Relaxed structures: Pnma PtGe(101) on P63/mmc Zr(0001)

4 cells of PtGe(101) on 14 of Zr(0001), with [10-1] along [5-4-10]; the film is strained by +2.2% and −0.1% in the plane and −0.5% along its normal. The learned potential PET-MAD placed the film on the substrate, for up to three pairs of terminations. DFT then relaxed up to 6 Å on each side of the interface, with the rest of the substrate held and the rest of the film rigid, and the same atoms of each slab alone.

The interface (48 Ge, 48 Pt and 70 Zr atoms), relaxed in r2SCAN+rVV10:
166
Lattice="-1.6182 8.4082 0 -14.5634 -2.8027 0 0 0 38.4" pbc="T T F"
Zr -12.957 -1.869 7.442
Zr -9.72 -1.869 7.442
Zr -14.575 0.934 7.442
Zr -11.339 0.934 7.442
Zr -8.102 0.934 7.442
Zr -4.866 0.934 7.442
Zr -1.63 0.934 7.442
Zr -12.957 3.737 7.442
Zr -9.72 3.737 7.442
Zr -6.484 3.737 7.442
Zr -3.248 3.737 7.442
Zr -8.102 6.539 7.442
Zr -4.866 6.539 7.442
Zr -1.63 6.539 7.442
Zr -14.563 -0.936 9.868
Zr -11.326 -0.936 9.868
Zr -8.09 -0.936 9.868
Zr -12.944 1.866 9.868
Zr -9.708 1.866 9.868
Zr -6.472 1.866 9.868
Zr -3.236 1.866 9.868
Zr -14.563 4.669 9.868
Zr -11.326 4.669 9.868
Zr -8.09 4.669 9.868
Zr -4.854 4.669 9.868
Zr -1.617 4.669 9.868
Zr -6.472 7.472 9.868
Zr -3.236 7.472 9.868
Zr -12.945 -1.869 12.476
Zr -9.709 -1.868 12.476
Zr -14.563 0.934 12.476
Zr -11.327 0.934 12.476
Zr -8.091 0.934 12.476
Zr -4.854 0.934 12.476
Zr -1.618 0.934 12.476
Zr -12.945 3.737 12.476
Zr -9.709 3.737 12.476
Zr -6.473 3.737 12.476
Zr -3.236 3.737 12.476
Zr -8.091 6.54 12.476
Zr -4.854 6.54 12.476
Zr -1.618 6.54 12.476
Zr -12.949 1.836 14.905
Zr -9.723 1.876 15.027
Zr -14.583 4.673 14.964
Zr -1.717 4.66 15.048
Zr -3.325 7.544 15.018
Zr -11.184 -1.109 15.092
Zr -14.381 -0.933 15.074
Zr -6.509 1.935 15.107
Zr -3.216 1.951 15.054
Zr -11.256 4.704 15.061
Zr -6.542 7.459 15.125
Zr -8.07 -1.028 15.175
Zr -4.946 4.696 15.217
Zr -8.114 4.69 15.251
Zr -11.473 0.696 17.383
Zr -12.929 3.632 17.374
Zr -1.6 6.686 17.411
Zr -4.808 1.034 17.548
Zr -14.589 1.09 17.468
Zr -1.421 1.21 17.5
Zr -12.847 -1.997 17.64
Zr -8.203 0.802 17.559
Zr -9.882 3.494 17.629
Zr -4.693 6.763 17.641
Zr -3.306 3.816 17.674
Zr -6.641 3.626 17.801
Zr -11.203 6.342 17.841
Zr -7.923 6.551 17.88
Ge -12.362 1.886 19.601
Pt -13.722 -0.311 19.722
Pt -2.922 1.294 19.711
Pt -5.414 5.279 19.748
Pt -2.375 5.672 19.663
Pt -10.107 0.577 19.814
Pt -6.471 0.932 19.783
Ge -8.457 2.451 19.797
Ge -1.49 3.312 19.845
Ge -0.676 -0.106 19.915
Ge -4.867 2.818 19.887
Pt -12.745 4.512 19.869
Pt -9.222 4.957 19.862
Ge -11.582 -1.485 20.102
Ge -8.101 -0.987 20.094
Ge -4.449 -0.705 20.054
Ge -14.845 3.841 21.248
Ge -7.294 5.247 21.58
Ge -11.022 4.561 21.819
Ge -3.738 5.885 21.836
Pt -13.617 -2.16 21.854
Pt -12.66 2.538 21.936
Pt -9.918 -1.365 21.966
Pt -6.236 -0.762 21.967
Pt -2.575 -0.06 22.015
Pt -8.858 3.239 22.074
Pt -5.246 3.859 22.138
Pt -1.521 4.544 22.062
Ge -13.975 0.364 22.472
Ge -10.428 1.199 22.466
Ge -6.75 1.765 22.51
Ge -3.067 2.473 22.472
Ge -11.851 -1.447 23.551
Ge -8.143 -0.708 23.582
Ge -4.482 -0.063 23.578
Ge -0.817 0.643 23.576
Ge -12.784 3.589 24.202
Ge -1.761 5.654 24.248
Pt -12.242 1.063 24.315
Ge -9.107 4.295 24.291
Ge -5.486 4.948 24.311
Pt -8.646 1.72 24.369
Pt -4.969 2.361 24.395
Pt -1.323 3.072 24.383
Pt -14.898 4.953 24.447
Pt -11.257 5.632 24.421
Pt -3.943 6.961 24.429
Pt -7.611 6.333 24.451
Pt -11.805 -1.342 26.035
Pt -8.164 -0.641 26.035
Pt -4.523 0.06 26.035
Pt -0.882 0.76 26.035
Pt -14.43 2.498 25.959
Pt -10.789 3.199 25.959
Pt -7.148 3.9 25.959
Pt -3.507 4.601 25.959
Ge -13.954 0.014 26.118
Ge -10.313 0.715 26.118
Ge -6.672 1.415 26.118
Ge -3.031 2.116 26.118
Ge -14.909 4.978 26.858
Ge -11.268 5.679 26.858
Ge -7.627 6.379 26.858
Ge -3.986 7.08 26.858
Ge -12.659 3.106 27.711
Ge -9.018 3.807 27.711
Ge -5.377 4.508 27.711
Ge -1.736 5.208 27.711
Pt -14.165 1.094 28.445
Pt -10.524 1.794 28.445
Pt -6.883 2.495 28.445
Pt -3.243 3.196 28.445
Ge -11.995 -0.35 28.498
Ge -8.354 0.351 28.498
Ge -4.713 1.052 28.498
Ge -1.073 1.752 28.498
Pt -13.13 5.529 28.517
Pt -9.489 6.23 28.517
Pt -5.848 6.931 28.517
Pt -2.207 7.631 28.517
Pt -13.685 -1.373 29.973
Pt -10.044 -0.672 29.973
Pt -6.403 0.029 29.973
Pt -2.763 0.729 29.973
Pt -12.675 3.131 30.163
Pt -9.035 3.832 30.163
Pt -5.394 4.533 30.163
Pt -1.753 5.234 30.163
Ge -14.833 4.562 30.363
Ge -11.192 5.263 30.363
Ge -7.551 5.964 30.363
Ge -3.911 6.665 30.363
Ge -14.159 1.074 30.936
Ge -10.518 1.775 30.936
Ge -6.877 2.476 30.936
Ge -3.236 3.176 30.936

The strained slab of Pnma PtGe(101) alone (48 Ge and 48 Pt atoms), relaxed in r2SCAN+rVV10:
96
Lattice="-1.6182 8.4082 0 -14.5634 -2.8027 0 0 0 25.6" pbc="T T F"
Ge -12.545 2.619 7.112
Ge -8.904 3.319 7.112
Ge -5.263 4.02 7.112
Ge -1.622 4.721 7.112
Ge -11.873 -0.869 7.614
Ge -8.232 -0.168 7.614
Ge -4.591 0.532 7.614
Ge -0.95 1.233 7.614
Pt -14.035 0.558 7.874
Pt -10.394 1.259 7.874
Pt -6.754 1.96 7.874
Pt -3.113 2.66 7.874
Pt -13.017 5.077 8.006
Pt -9.376 5.777 8.006
Pt -5.735 6.478 8.006
Pt -2.094 7.179 8.006
Pt -13.567 -1.876 9.472
Pt -9.926 -1.175 9.472
Pt -6.286 -0.474 9.472
Pt -2.645 0.226 9.472
Ge -14.704 4.035 9.488
Ge -11.064 4.736 9.488
Ge -7.423 5.437 9.488
Ge -3.782 6.138 9.488
Pt -12.547 2.638 9.612
Pt -8.907 3.339 9.612
Pt -5.266 4.04 9.612
Pt -1.625 4.74 9.612
Ge -14.036 0.567 10.306
Ge -10.395 1.268 10.306
Ge -6.754 1.969 10.306
Ge -3.114 2.669 10.306
Ge -11.791 -1.293 11.157
Ge -8.15 -0.592 11.156
Ge -4.51 0.109 11.157
Ge -0.869 0.81 11.156
Ge -12.75 3.692 11.9
Ge -9.109 4.393 11.9
Ge -5.468 5.093 11.9
Ge -1.827 5.794 11.9
Pt -12.266 1.181 12.025
Pt -8.625 1.882 12.025
Pt -4.984 2.582 12.025
Pt -1.343 3.283 12.025
Pt -14.901 5.062 12.004
Pt -11.261 5.762 12.004
Pt -7.62 6.463 12.004
Pt -3.979 7.164 12.004
Pt -11.807 -1.208 13.644
Pt -8.166 -0.507 13.644
Pt -4.526 0.194 13.644
Pt -0.885 0.894 13.644
Pt -14.432 2.633 13.568
Pt -10.791 3.333 13.568
Pt -7.15 4.034 13.568
Pt -3.51 4.735 13.568
Ge -13.956 0.148 13.727
Ge -10.315 0.849 13.727
Ge -6.674 1.55 13.727
Ge -3.033 2.25 13.727
Ge -14.911 5.112 14.467
Ge -11.271 5.813 14.467
Ge -7.63 6.514 14.467
Ge -3.989 7.214 14.467
Ge -12.661 3.24 15.32
Ge -9.02 3.941 15.32
Ge -5.379 4.642 15.32
Ge -1.738 5.343 15.32
Ge -11.998 -0.216 16.107
Ge -8.357 0.485 16.107
Pt -14.168 1.228 16.054
Ge -4.716 1.186 16.107
Pt -10.527 1.929 16.054
Ge -1.075 1.887 16.107
Pt -6.886 2.629 16.054
Pt -3.245 3.33 16.054
Pt -13.132 5.664 16.126
Pt -9.491 6.364 16.126
Pt -5.85 7.065 16.126
Pt -2.209 7.766 16.126
Pt -13.687 -1.239 17.582
Pt -10.046 -0.538 17.582
Pt -6.406 0.163 17.582
Pt -2.765 0.863 17.582
Pt -12.678 3.266 17.772
Pt -9.037 3.966 17.772
Pt -5.396 4.667 17.772
Pt -1.755 5.368 17.772
Ge -14.836 4.697 17.972
Ge -11.195 5.397 17.972
Ge -7.554 6.098 17.972
Ge -3.913 6.799 17.972
Ge -14.161 1.209 18.545
Ge -10.52 1.909 18.545
Ge -6.879 2.61 18.545
Ge -3.238 3.311 18.545

The interface (48 Ge, 48 Pt and 70 Zr atoms), relaxed in r2SCAN+rVV10:
166
Lattice="-1.6182 8.4082 0 -14.5634 -2.8027 0 0 0 38.4" pbc="T T F"
Zr -12.957 -1.869 7.638
Zr -9.72 -1.869 7.638
Zr -14.575 0.934 7.638
Zr -11.339 0.934 7.638
Zr -8.102 0.934 7.638
Zr -4.866 0.934 7.638
Zr -1.63 0.934 7.638
Zr -12.957 3.737 7.638
Zr -9.72 3.737 7.638
Zr -6.484 3.737 7.638
Zr -3.248 3.737 7.638
Zr -8.102 6.539 7.638
Zr -4.866 6.539 7.638
Zr -1.63 6.539 7.638
Zr -14.563 -0.936 10.065
Zr -11.326 -0.936 10.065
Zr -8.09 -0.936 10.065
Zr -12.944 1.866 10.065
Zr -9.708 1.866 10.065
Zr -6.472 1.866 10.065
Zr -3.236 1.866 10.065
Zr -14.563 4.669 10.065
Zr -11.326 4.669 10.065
Zr -8.09 4.669 10.065
Zr -4.854 4.669 10.065
Zr -1.617 4.669 10.065
Zr -6.472 7.472 10.065
Zr -3.236 7.472 10.065
Zr -12.945 -1.869 12.672
Zr -9.709 -1.868 12.672
Zr -14.563 0.934 12.672
Zr -11.327 0.934 12.672
Zr -8.091 0.934 12.672
Zr -4.854 0.934 12.672
Zr -1.618 0.934 12.672
Zr -12.945 3.737 12.672
Zr -9.709 3.737 12.672
Zr -6.473 3.737 12.672
Zr -3.236 3.737 12.672
Zr -8.091 6.54 12.672
Zr -4.854 6.54 12.672
Zr -1.618 6.54 12.672
Zr -6.502 1.825 15.091
Zr -3.242 1.814 15.166
Zr -8.158 4.664 15.152
Zr -4.808 4.68 15.193
Zr -11.439 4.751 15.25
Zr -14.631 -0.891 15.299
Zr -7.925 -0.938 15.309
Zr -11.293 -0.832 15.301
Zr -9.829 1.869 15.272
Zr -14.619 4.659 15.343
Zr -1.6 4.719 15.339
Zr -6.334 7.274 15.296
Zr -13.022 1.892 15.438
Zr -3.203 7.342 15.354
Zr -5.046 0.735 17.532
Zr -6.462 3.617 17.504
Zr -3.357 3.461 17.638
Zr -9.678 3.953 17.642
Zr -1.792 0.726 17.738
Zr -8.139 1.109 17.695
Zr -12.928 -1.764 17.756
Zr -9.492 -1.583 17.782
Zr -14.812 0.749 17.94
Zr -11.431 1.03 17.943
Zr -12.81 3.987 17.917
Zr -7.883 6.37 17.887
Zr -4.709 6.269 18.035
Zr -1.465 6.541 18.08
Pt -7.353 -0.432 19.932
Pt -3.833 0.263 19.889
Ge -6.022 1.792 19.924
Pt -2.793 4.856 19.908
Pt -14.692 -1.945 19.959
Pt -11.113 -1.475 20
Ge -2.25 2.337 20.042
Pt -13.786 2.49 19.961
Pt -10.296 2.951 19.953
Pt -6.518 4.364 19.997
Ge -13.139 0.054 20.095
Ge -9.626 0.579 20.075
Ge -14.264 4.976 20.45
Ge -10.481 5.63 20.356
Ge -3.309 7.323 20.484
Ge -6.885 6.707 20.682
Ge -8.477 3.889 21.489
Ge -12.05 3.197 21.632
Ge -4.649 4.728 21.587
Ge -1.052 5.345 21.628
Ge -11.292 -0.334 22.324
Ge -7.636 0.482 22.31
Ge -4.066 1.242 22.282
Ge -0.403 1.862 22.317
Pt -6.212 2.625 22.381
Pt -2.553 3.278 22.429
Pt -8.859 6.396 22.364
Pt -5.12 7.205 22.444
Pt -1.502 7.8 22.439
Pt -13.448 1.088 22.472
Pt -9.821 1.735 22.48
Pt -12.408 5.602 22.471
Pt -5.707 0.123 24.035
Pt -2.057 0.83 24.05
Pt -8.343 3.981 23.988
Pt -12.984 -1.295 24.064
Pt -9.337 -0.605 24.066
Pt -11.971 3.264 24.09
Ge -14.128 4.658 24.131
Pt -4.704 4.704 24.05
Ge -10.469 5.343 24.125
Pt -1.04 5.385 24.073
Ge -6.868 6.066 24.105
Ge -3.194 6.769 24.148
Ge -13.474 1.222 24.891
Ge -9.833 1.923 24.891
Ge -6.192 2.624 24.891
Ge -2.551 3.324 24.891
Ge -11.217 -0.674 25.716
Ge -7.576 0.027 25.716
Ge -3.935 0.727 25.716
Ge -0.294 1.428 25.716
Ge -12.178 4.296 26.483
Ge -8.537 4.997 26.483
Ge -4.896 5.698 26.483
Ge -1.256 6.398 26.483
Pt -11.706 1.83 26.566
Pt -8.065 2.531 26.566
Pt -4.424 3.231 26.566
Pt -0.783 3.932 26.566
Pt -14.328 5.66 26.559
Pt -10.687 6.36 26.559
Pt -7.046 7.061 26.559
Pt -3.405 7.762 26.559
Pt -11.236 -0.583 28.141
Pt -7.595 0.117 28.141
Pt -3.954 0.818 28.141
Pt -0.313 1.519 28.141
Pt -13.869 3.248 28.193
Pt -10.228 3.949 28.193
Pt -6.587 4.65 28.193
Pt -2.946 5.35 28.193
Ge -13.374 0.722 28.305
Ge -9.733 1.423 28.305
Ge -6.092 2.123 28.305
Ge -2.452 2.824 28.305
Ge -14.323 5.641 29.054
Ge -10.682 6.342 29.054
Ge -7.041 7.043 29.054
Ge -3.4 7.743 29.054
Ge -12.078 3.765 30.127
Ge -8.437 4.466 30.127
Ge -4.796 5.167 30.127
Ge -1.155 5.867 30.127
Pt -13.554 1.588 30.54
Pt -9.913 2.288 30.54
Pt -6.273 2.989 30.54
Pt -2.632 3.689 30.54
Pt -12.549 6.235 30.546
Pt -8.908 6.935 30.546
Pt -5.267 7.636 30.546
Pt -1.627 8.336 30.546
Ge -11.415 0.303 30.772
Ge -7.774 1.004 30.772
Ge -4.133 1.705 30.772
Ge -0.492 2.405 30.772

The strained slab of Pnma PtGe(101) alone (48 Ge and 48 Pt atoms), relaxed in r2SCAN+rVV10:
96
Lattice="-1.6182 8.4082 0 -14.5634 -2.8027 0 0 0 24" pbc="T T F"
Ge -13.3 0.254 6.549
Ge -6.019 1.656 6.548
Ge -9.659 0.953 6.552
Ge -2.378 2.354 6.551
Pt -11.173 -0.999 6.729
Pt -7.529 -0.297 6.729
Pt -3.891 0.403 6.729
Pt -0.248 1.104 6.729
Pt -13.772 2.714 6.818
Pt -10.131 3.414 6.819
Pt -6.49 4.116 6.817
Pt -2.849 4.816 6.819
Ge -14.249 5.191 7.232
Ge -10.608 5.892 7.232
Ge -6.967 6.593 7.232
Ge -3.326 7.293 7.232
Ge -12.013 3.378 8.29
Ge -8.371 4.079 8.29
Ge -4.731 4.78 8.29
Ge -1.089 5.481 8.29
Ge -11.332 -0.157 8.995
Ge -7.69 0.544 8.995
Ge -4.051 1.245 8.995
Ge -0.409 1.946 8.995
Pt -12.473 5.779 9.141
Pt -8.832 6.48 9.141
Pt -5.191 7.181 9.14
Pt -1.551 7.881 9.141
Pt -13.465 1.117 9.18
Pt -9.824 1.817 9.18
Pt -6.184 2.519 9.18
Pt -2.542 3.218 9.18
Pt -13.001 -1.28 10.761
Pt -9.36 -0.579 10.761
Pt -5.719 0.122 10.761
Pt -2.078 0.823 10.761
Pt -11.994 3.283 10.755
Pt -8.353 3.983 10.755
Ge -14.147 4.662 10.829
Pt -4.712 4.684 10.755
Ge -10.506 5.363 10.829
Pt -1.071 5.385 10.755
Ge -6.865 6.063 10.829
Ge -3.224 6.764 10.829
Ge -13.493 1.254 11.587
Ge -9.852 1.955 11.587
Ge -6.211 2.656 11.587
Ge -2.571 3.357 11.587
Ge -11.236 -0.642 12.412
Ge -7.595 0.059 12.412
Ge -3.954 0.76 12.412
Ge -0.313 1.46 12.412
Ge -12.197 4.329 13.179
Ge -8.556 5.029 13.179
Ge -4.915 5.73 13.179
Ge -1.275 6.431 13.179
Pt -11.725 1.862 13.262
Pt -8.084 2.563 13.262
Pt -4.443 3.264 13.262
Pt -0.802 3.964 13.262
Pt -14.347 5.692 13.255
Pt -10.706 6.393 13.255
Pt -7.065 7.093 13.255
Pt -3.424 7.794 13.255
Pt -11.255 -0.551 14.837
Pt -7.614 0.15 14.837
Pt -3.973 0.851 14.837
Pt -0.332 1.551 14.837
Pt -13.888 3.281 14.889
Pt -10.247 3.982 14.889
Pt -6.606 4.682 14.889
Pt -2.966 5.383 14.889
Ge -13.393 0.754 15.001
Ge -9.752 1.455 15.001
Ge -6.112 2.156 15.001
Ge -2.471 2.857 15.001
Ge -14.342 5.674 15.75
Ge -10.701 6.374 15.75
Ge -7.06 7.075 15.75
Ge -3.42 7.776 15.75
Ge -12.097 3.798 16.823
Ge -8.456 4.498 16.823
Ge -4.816 5.199 16.823
Ge -1.175 5.9 16.823
Pt -13.573 1.62 17.236
Pt -9.933 2.321 17.236
Pt -6.292 3.021 17.236
Pt -2.651 3.722 17.236
Pt -12.568 6.267 17.242
Pt -8.927 6.968 17.242
Pt -5.286 7.668 17.242
Pt -1.646 8.369 17.242
Ge -11.434 0.336 17.468
Ge -7.793 1.036 17.468
Ge -4.152 1.737 17.468
Ge -0.511 2.438 17.468
